Relaxed structures: C2/c LaNbO4(010) on Pca21 HfO2(210)

2 cells of LaNbO4(010) on 1 of HfO2(210), with [001] along [001]; the film is strained by +3.9% and −4.8% in the plane and +1.3% along its normal. The learned potential PET-MAD placed the film on the substrate, for up to three pairs of terminations. DFT then relaxed up to 6 Å on each side of the interface, with the rest of the substrate held and the rest of the film rigid, and the same atoms of each slab alone.

The strained slab of C2/c LaNbO4(010) alone (16 La, 16 Nb and 64 O atoms), relaxed in r2SCAN+rVV10:
96
Lattice="5.0371 0 0 0 11.3077 0 0 0 35.84" pbc="T T F"
O 1.215 3.42 6.881
O 3.238 5.57 6.882
O 1.214 9.074 6.88
O 3.24 11.222 6.882
La 4.749 1.665 7.707
La 4.748 7.319 7.707
Nb 2.228 4.492 7.958
Nb 2.228 10.146 7.957
O 1.092 0.151 8.803
O 3.369 3.18 8.798
O 1.09 5.804 8.803
O 3.368 8.833 8.798
O 3.685 0.179 9.594
O 0.778 3.159 9.593
O 3.683 5.832 9.594
O 0.777 8.813 9.593
Nb 4.754 4.5 10.425
Nb 4.754 10.153 10.426
La 2.236 1.672 10.726
La 2.235 7.326 10.726
O 3.55 3.655 11.563
O 0.92 5.343 11.563
O 3.55 9.308 11.563
O 0.92 10.997 11.563
O 3.535 0.84 12.638
O 0.939 2.505 12.637
O 3.535 6.494 12.638
O 0.939 8.159 12.637
La 2.235 4.501 13.501
La 2.235 10.155 13.501
Nb 4.755 1.675 13.761
Nb 4.755 7.329 13.761
O 0.71 0.335 14.643
O 3.756 3.009 14.645
O 0.71 5.989 14.643
O 3.756 8.662 14.645
O 3.227 0.333 15.389
O 1.24 3.008 15.385
O 3.227 5.987 15.389
O 1.24 8.662 15.385
Nb 2.234 1.672 16.271
Nb 2.234 7.325 16.271
La 4.754 4.5 16.53
La 4.754 10.154 16.53
O 1.015 0.836 17.395
O 3.453 2.508 17.393
O 1.015 6.489 17.395
O 3.453 8.162 17.393
O 1.016 3.667 18.448
O 3.458 5.332 18.448
O 1.016 9.32 18.448
O 3.458 10.986 18.448
La 4.754 1.674 19.311
La 4.754 7.328 19.311
Nb 2.236 4.502 19.571
Nb 2.236 10.156 19.571
O 1.237 0.182 20.456
O 3.229 3.162 20.454
O 1.237 5.835 20.456
O 3.229 8.815 20.454
O 3.758 0.181 21.196
O 0.708 3.16 21.199
O 3.758 5.835 21.196
O 0.708 8.814 21.199
Nb 4.752 4.499 22.082
Nb 4.752 10.152 22.082
La 2.236 1.674 22.34
La 2.236 7.327 22.34
O 3.534 3.663 23.205
O 0.935 5.335 23.204
O 3.534 9.316 23.205
O 0.935 10.989 23.204
O 3.54 0.837 24.275
O 0.928 2.508 24.272
O 3.54 6.49 24.275
O 0.928 8.162 24.272
La 2.236 4.504 25.106
La 2.236 10.158 25.106
Nb 4.753 1.676 25.407
Nb 4.753 7.33 25.407
O 0.751 0.31 26.229
O 3.706 3.032 26.231
O 0.751 5.964 26.229
O 3.706 8.686 26.231
O 3.346 0.364 27.034
O 1.109 2.972 27.02
O 3.346 6.018 27.034
O 1.109 8.626 27.02
Nb 2.226 1.671 27.886
Nb 2.226 7.325 27.886
La 4.749 4.497 28.094
La 4.749 10.151 28.094
O 1.195 0.593 28.947
O 3.248 2.76 28.947
O 1.195 6.247 28.947
O 3.248 8.414 28.947
